Computed properties of KTlC2O6 (R-3)

The starting structure is a guess, made by putting other elements into another crystal's structure, and relaxing or resizing it with learned potentials.

The geometry is from r2SCAN (VASP, 520 eV cutoff) under symmetry constraints. Single-point runs followed with the hybrid HSE06 (VASP).

Computing times, on virtual CPUs of a shared Intel Xeon server
Method | k-points | One run
r2SCAN (VASP) | 5×5×5 | 2.4 min on 1 CPU
LAK (VASP) | 5×5×5 | 3.4 min on 1 CPU
TASK (VASP) | 5×5×5 | 2.2 min on 1 CPU
r2SCANh (VASP) | 3×3×3 | 4.1 min on 2 CPUs
HSE06 (VASP) | 3×3×3 | 5.5 min on 2 CPUs
One run is the wall time to compute the 10-atom cell from scratch, at fixed geometry with those k-points, plus any analysis of its bands, orbitals and charges, which differs between methods.

Spin-orbit coupling is left out of the properties listed below, though the crystal holds Tl. The formation energy's elemental references include diamond-cubic C. For the thermal conductivity, force constants were fitted to randomly displaced supercells, with k-meshes of their own, for the phonons' Boltzmann equation with three-phonon, four-phonon and isotope scattering. The crystal is perfect, ordered and at its 0 K volume, and conduction and scattering by electrons are left out. With r2SCAN or PBEsol, half of about 90 measured crystals came within a fifth and nine in ten within a factor of 2, not counting the softest and most anharmonic, for which no value is given. Heat that tunnels between modes is added, by Wigner's formula. Where no program gave Born charges under r2SCAN, PBEsol's were used, which in eleven tests changed a value by up to 4%. Where vibrations are sensitive to thermal motion, as here, PBEsol has typically come out a sixth too low. A learned potential lacks long-range dipole forces, and is typically 10 to 25% from DFT.

data_KTlC2O6
_symmetry_space_group_name_H-M 'R-3'
_symmetry_Int_Tables_number 148
_cell_length_a 5.041
_cell_length_b 5.041
_cell_length_c 18.937
_cell_angle_alpha 90
_cell_angle_beta 90
_cell_angle_gamma 120
loop_
_atom_site_label
_atom_site_fract_x
_atom_site_fract_y
_atom_site_fract_z
C1 0 0 0.2328
O1 0.0106 0.2612 0.2344
K1 0 0 0
Tl1 0 0 0.5

Property | Method and value
Band gap (eV) | r2SCAN gives 2.28, HSE06 gives 3.41
Formation energy (eV/atom) | r2SCAN gives −1.481
Volume per atom (Å³) | r2SCAN gives 13.89
Mean lattice thermal conductivity at 300 K (W/(m K)) | r2SCAN gives 1.65

In r2SCAN the gap is indirect; the valence edge is mainly O p; the conduction edge is mainly Tl s and O p.

At 0 K, r2SCAN finds no imaginary vibration at the zone centre.